Relaxed crystal structures

Ca3Al3N5 (P-1), relaxed in r2SCAN+rVV10:
{"group": "P-1", "cell": {"a": 5.617, "b": 6.896, "c": 8.265, "alpha": 108.26, "beta": 104.74, "gamma": 95.82}, "sites": [["Ca", "2i", 0.163, 0.1416, 0.2004], ["Ca", "2i", 0.1676, 0.3619, 0.8838], ["Ca", "2i", 0.3096, 0.9233, 0.6059], ["Al", "2i", 0.2063, 0.4531, 0.571], ["Al", "2i", 0.3733, 0.6237, 0.2894], ["Al", "2i", 0.4056, 0.8144, 0.9692], ["N", "2i", 0.1121, 0.5629, 0.3854], ["N", "2i", 0.2451, 0.725, 0.1094], ["N", "2i", 0.2626, 0.022, 0.8968], ["N", "2i", 0.3369, 0.2091, 0.5163], ["N", "2i", 0.4661, 0.6032, 0.7863]]}

Ca3Al2O6 (R-3m), relaxed in r2SCAN+rVV10:
{"group": "R-3m", "cell": {"a": 10.85, "c": 13.243}, "sites": [["Ca", "3a", 0, 0, 0], ["Ca", "6c", 0, 0, 0.2363], ["Ca", "9e", 0.5, 0, 0], ["Ca", "9d", 0.5, 0, 0.5], ["Al", "18h", 0.155, 0.845, 0.567], ["O", "18g", 0.2641, 0, 0.5], ["O", "18h", 0.11, 0.89, 0.6821], ["O", "18h", 0.2453, 0.7547, 0.5478]]}
